Relaxed structures: Fm-3m CaO(100) on C2/m Gd3BiO3(20-1)

7 cells of CaO(100) on 2 of Gd3BiO3(20-1), with [01-3] along [010]; the film is strained by +4.4% and −2.5% in the plane and −0.1% along its normal. The learned potential PET-MAD placed the film on the substrate, for up to three pairs of terminations. DFT then relaxed up to 6 Å on each side of the interface, with the rest of the substrate held and the rest of the film rigid, and the same atoms of each slab alone.

The interface (16 Bi, 56 Ca, 48 Gd and 104 O atoms), relaxed in r2SCAN+rVV10:
224
Lattice="-7.8693 0 0 -1.9673 -10.3994 0 0 0 60.48" pbc="T T F"
Bi -5.909 -4.817 7.761
Bi -1.974 -4.817 7.761
Gd -5.902 -1.46 8.839
Gd -1.967 -1.46 8.839
Gd -7.869 -7.624 9.606
Gd -3.935 -7.624 9.606
O -7.869 -1.696 9.784
O -3.935 -1.696 9.784
O -7.869 -10.027 10.055
O -3.934 -10.027 10.055
Gd -7.871 -4.03 10.302
Gd -3.937 -4.03 10.302
O -5.901 -7.988 10.53
O -1.966 -7.988 10.53
O -7.869 -6.078 11.099
O -3.935 -6.078 11.099
Gd -5.901 -10.154 11.24
Gd -1.966 -10.154 11.24
O -5.901 -3.936 11.437
O -1.966 -3.936 11.437
Gd -5.902 -6.286 12.169
Gd -1.967 -6.286 12.169
O -7.869 -1.459 12.865
O -3.934 -1.459 12.865
Gd -5.902 -2.61 13.146
Gd -1.967 -2.61 13.146
Bi -7.869 -8.622 13.706
Bi -3.935 -8.622 13.706
Bi -7.869 -4.8 14.485
Bi -3.935 -4.8 14.485
Gd -7.869 -0.413 15.045
Gd -3.935 -0.413 15.045
O -5.902 -1.522 15.351
O -1.967 -1.522 15.351
Gd -5.902 -7.152 16.083
Gd -1.967 -7.152 16.083
Gd -5.902 -3.397 16.716
Gd -1.967 -3.397 16.716
O -5.902 -9.622 16.926
O -1.967 -9.622 16.926
O -7.869 -7.375 17.182
O -3.935 -7.375 17.182
O -5.902 -5.443 17.578
O -1.967 -5.443 17.578
O -7.869 -3.196 17.834
O -3.935 -3.196 17.834
Gd -7.869 -9.421 18.045
Gd -3.935 -9.421 18.045
Gd -7.869 -5.666 18.678
Gd -3.935 -5.666 18.678
O -5.902 -0.896 19.409
O -1.967 -0.896 19.409
Gd -7.869 -2.006 19.716
Gd -3.935 -2.006 19.716
Bi -5.902 -8.018 20.276
Bi -1.967 -8.018 20.276
Bi -5.902 -4.196 21.055
Bi -1.967 -4.196 21.055
Gd -7.869 -10.208 21.615
Gd -3.935 -10.208 21.615
O -7.869 -0.918 21.921
O -3.935 -0.918 21.921
Gd -7.869 -6.547 22.653
Gd -3.935 -6.547 22.653
Gd -7.869 -2.792 23.286
Gd -3.935 -2.792 23.286
O -7.869 -9.017 23.496
O -3.935 -9.017 23.496
O -5.902 -6.77 23.752
O -1.967 -6.77 23.752
O -7.869 -4.839 24.148
O -3.935 -4.839 24.148
O -5.902 -2.591 24.404
O -1.967 -2.591 24.404
Gd -5.902 -8.816 24.615
Gd -1.967 -8.816 24.615
Gd -5.902 -5.062 25.248
Gd -1.967 -5.062 25.248
O -7.869 -0.292 25.979
O -3.935 -0.292 25.979
Gd -5.902 -1.401 26.286
Gd -1.967 -1.401 26.286
Bi -7.869 -7.413 26.846
Bi -3.935 -7.413 26.846
Bi -7.869 -3.591 27.625
Bi -3.935 -3.591 27.625
Gd -5.907 -9.633 28.115
Gd -1.961 -9.637 28.106
O -5.901 -0.315 28.556
O -1.966 -0.303 28.559
Gd -5.904 -5.917 29.113
Gd -1.964 -5.899 29.103
O -5.927 -8.359 29.902
O -1.94 -8.341 29.872
O -7.878 -6.188 30.202
O -3.927 -6.179 30.18
Gd -5.883 -1.993 30.177
Gd -1.977 -2.014 30.167
O -5.9 -4.2 30.703
O -1.967 -4.226 30.751
Gd -3.919 -8.311 30.897
Gd -7.881 -8.299 30.991
O -3.933 -2.177 31.349
O -7.859 -2.224 31.353
Gd -7.851 -4.591 31.678
Gd -3.948 -4.576 31.694
O -1.958 -0.136 31.787
O -5.893 -0.121 31.893
Gd -7.892 -0.575 32.869
Gd -3.879 -0.415 32.878
Bi -5.845 -6.879 33.208
Bi -2.106 -7.303 33.263
O -7.966 -1.105 35.038
O -3.771 -0.245 35.132
Ca -2.84 -9.341 35.906
Ca -2.998 -2.358 35.917
Ca -6.205 -8.097 36.031
Ca -4.543 -5.304 35.987
Ca -7.505 -3.729 35.987
Ca -5.88 -0.692 36.022
Ca -1.256 -6.544 36.133
O -1.973 -4.331 36.191
O -5.211 -2.974 36.17
O -8.478 -8.867 36.277
O -3.921 -7.458 36.326
O -6.889 -5.862 36.305
O -3.095 -9.679 38.422
O -2.749 -2.11 38.382
O -5.873 -0.711 38.442
Ca -5.433 -10.342 38.548
Ca -8.515 -8.849 38.499
O -6.167 -8.183 38.512
Ca -3.765 -7.38 38.504
O -1.376 -6.624 38.524
Ca -6.836 -5.89 38.518
O -4.46 -5.148 38.508
Ca -2.09 -4.4 38.455
O -7.557 -3.595 38.45
Ca -5.196 -2.957 38.45
Ca -0.4 -1.431 38.553
O -5.45 -10.35 40.87
Ca -3.061 -9.607 40.87
O -8.541 -8.864 40.87
Ca -6.153 -8.121 40.87
O -3.764 -7.378 40.87
Ca -1.375 -6.636 40.87
O -6.855 -5.893 40.87
Ca -4.466 -5.15 40.87
O -2.077 -4.407 40.87
Ca -7.558 -3.664 40.87
O -5.169 -2.921 40.87
Ca -2.78 -2.179 40.87
O -0.391 -1.436 40.87
Ca -5.872 -0.693 40.87
Ca -5.45 -10.35 43.264
O -3.061 -9.607 43.264
Ca -8.541 -8.864 43.264
O -6.153 -8.121 43.264
Ca -3.764 -7.378 43.264
O -1.375 -6.636 43.264
Ca -6.855 -5.893 43.264
O -4.466 -5.15 43.264
Ca -2.077 -4.407 43.264
O -7.558 -3.664 43.264
Ca -5.169 -2.921 43.264
O -2.78 -2.179 43.264
Ca -0.391 -1.436 43.264
O -5.872 -0.693 43.264
O -5.45 -10.35 45.659
Ca -3.061 -9.607 45.659
O -8.541 -8.864 45.659
Ca -6.153 -8.121 45.659
O -3.764 -7.378 45.659
Ca -1.375 -6.636 45.659
O -6.855 -5.893 45.659
Ca -4.466 -5.15 45.659
O -2.077 -4.407 45.659
Ca -7.558 -3.664 45.659
O -5.169 -2.921 45.659
Ca -2.78 -2.179 45.659
O -0.391 -1.436 45.659
Ca -5.872 -0.693 45.659
Ca -5.45 -10.35 48.053
O -3.061 -9.607 48.053
Ca -8.541 -8.864 48.053
O -6.153 -8.121 48.053
Ca -3.764 -7.378 48.053
O -1.375 -6.636 48.053
Ca -6.855 -5.893 48.053
O -4.466 -5.15 48.053
Ca -2.077 -4.407 48.053
O -7.558 -3.664 48.053
Ca -5.169 -2.921 48.053
O -2.78 -2.179 48.053
Ca -0.391 -1.436 48.053
O -5.872 -0.693 48.053
O -5.455 -10.35 50.428
Ca -3.056 -9.605 50.437
O -8.547 -8.865 50.428
Ca -6.148 -8.12 50.437
O -3.769 -7.379 50.428
Ca -1.37 -6.634 50.437
O -6.86 -5.894 50.428
Ca -4.462 -5.148 50.437
O -2.082 -4.408 50.428
Ca -7.553 -3.663 50.437
O -5.174 -2.922 50.428
Ca -2.775 -2.177 50.437
O -0.396 -1.437 50.428
Ca -5.867 -0.691 50.437
Ca -5.45 -10.35 52.793
O -3.062 -9.608 52.763
Ca -8.541 -8.864 52.793
O -6.154 -8.123 52.763
Ca -3.764 -7.379 52.793
O -1.376 -6.637 52.763
Ca -6.855 -5.893 52.793
O -4.468 -5.151 52.763
Ca -2.077 -4.408 52.793
O -7.559 -3.666 52.763
Ca -5.169 -2.922 52.793
O -2.781 -2.18 52.763
Ca -0.391 -1.436 52.793
O -5.873 -0.695 52.763

The strained slab of Fm-3m CaO(100) alone (56 Ca and 56 O atoms), relaxed in r2SCAN+rVV10:
112
Lattice="-7.8693 0 0 -1.9673 -10.3994 0 0 0 30.24" pbc="T T F"
O -5.438 -10.363 6.819
Ca -3.049 -9.62 6.799
O -8.53 -8.877 6.819
Ca -6.14 -8.134 6.799
O -3.752 -7.392 6.819
Ca -1.363 -6.648 6.799
O -6.844 -5.906 6.819
Ca -4.454 -5.163 6.799
O -2.066 -4.42 6.819
Ca -7.546 -3.677 6.799
O -5.157 -2.935 6.819
Ca -2.768 -2.192 6.799
O -0.379 -1.449 6.819
Ca -5.859 -0.706 6.799
Ca -5.438 -10.362 9.15
O -3.049 -9.62 9.139
Ca -8.529 -8.877 9.15
O -6.141 -8.134 9.139
Ca -3.752 -7.391 9.15
O -1.363 -6.648 9.139
Ca -6.843 -5.905 9.15
O -4.454 -5.163 9.139
Ca -2.065 -4.42 9.15
O -7.546 -3.677 9.139
Ca -5.157 -2.934 9.15
O -2.768 -2.192 9.139
Ca -0.379 -1.449 9.15
O -5.86 -0.706 9.139
O -5.438 -10.362 11.529
Ca -3.049 -9.62 11.529
O -8.529 -8.877 11.529
Ca -6.14 -8.134 11.529
O -3.752 -7.391 11.529
Ca -1.363 -6.648 11.529
O -6.843 -5.905 11.529
Ca -4.454 -5.163 11.529
O -2.065 -4.42 11.529
Ca -7.546 -3.677 11.529
O -5.157 -2.934 11.529
Ca -2.768 -2.191 11.529
O -0.379 -1.448 11.529
Ca -5.859 -0.706 11.529
Ca -5.438 -10.362 13.924
O -3.049 -9.62 13.924
Ca -8.529 -8.877 13.924
O -6.14 -8.134 13.924
Ca -3.752 -7.391 13.924
O -1.363 -6.648 13.924
Ca -6.843 -5.905 13.924
O -4.454 -5.163 13.924
Ca -2.065 -4.42 13.924
O -7.546 -3.677 13.924
Ca -5.157 -2.934 13.924
O -2.768 -2.191 13.924
Ca -0.379 -1.448 13.924
O -5.859 -0.706 13.924
O -5.438 -10.362 16.318
Ca -3.049 -9.62 16.318
O -8.529 -8.877 16.318
Ca -6.14 -8.134 16.318
O -3.752 -7.391 16.318
Ca -1.363 -6.648 16.318
O -6.843 -5.905 16.318
Ca -4.454 -5.163 16.318
O -2.065 -4.42 16.318
Ca -7.546 -3.677 16.318
O -5.157 -2.934 16.318
Ca -2.768 -2.191 16.318
O -0.379 -1.448 16.318
Ca -5.859 -0.706 16.318
Ca -5.438 -10.362 18.712
O -3.049 -9.62 18.712
Ca -8.529 -8.877 18.712
O -6.14 -8.134 18.712
Ca -3.752 -7.391 18.712
O -1.363 -6.648 18.712
Ca -6.843 -5.905 18.712
O -4.454 -5.163 18.712
Ca -2.065 -4.42 18.712
O -7.546 -3.677 18.712
Ca -5.157 -2.934 18.712
O -2.768 -2.191 18.712
Ca -0.379 -1.448 18.712
O -5.859 -0.706 18.712
O -5.443 -10.363 21.087
Ca -3.044 -9.618 21.096
O -8.534 -8.877 21.087
Ca -6.136 -8.132 21.096
O -3.757 -7.392 21.087
Ca -1.358 -6.646 21.096
O -6.848 -5.906 21.087
Ca -4.45 -5.161 21.096
O -2.07 -4.42 21.087
Ca -7.541 -3.675 21.096
O -5.162 -2.935 21.087
Ca -2.763 -2.19 21.096
O -0.384 -1.449 21.087
Ca -5.855 -0.704 21.096
O -3.05 -9.621 23.422
O -6.142 -8.135 23.422
O -1.364 -6.65 23.422
O -4.455 -5.164 23.422
O -7.547 -3.678 23.422
O -2.769 -2.193 23.422
O -5.861 -0.707 23.422
Ca -5.438 -10.363 23.452
Ca -8.529 -8.877 23.452
Ca -3.751 -7.392 23.452
Ca -6.843 -5.906 23.452
Ca -2.065 -4.42 23.452
Ca -5.157 -2.935 23.452
Ca -0.379 -1.449 23.452
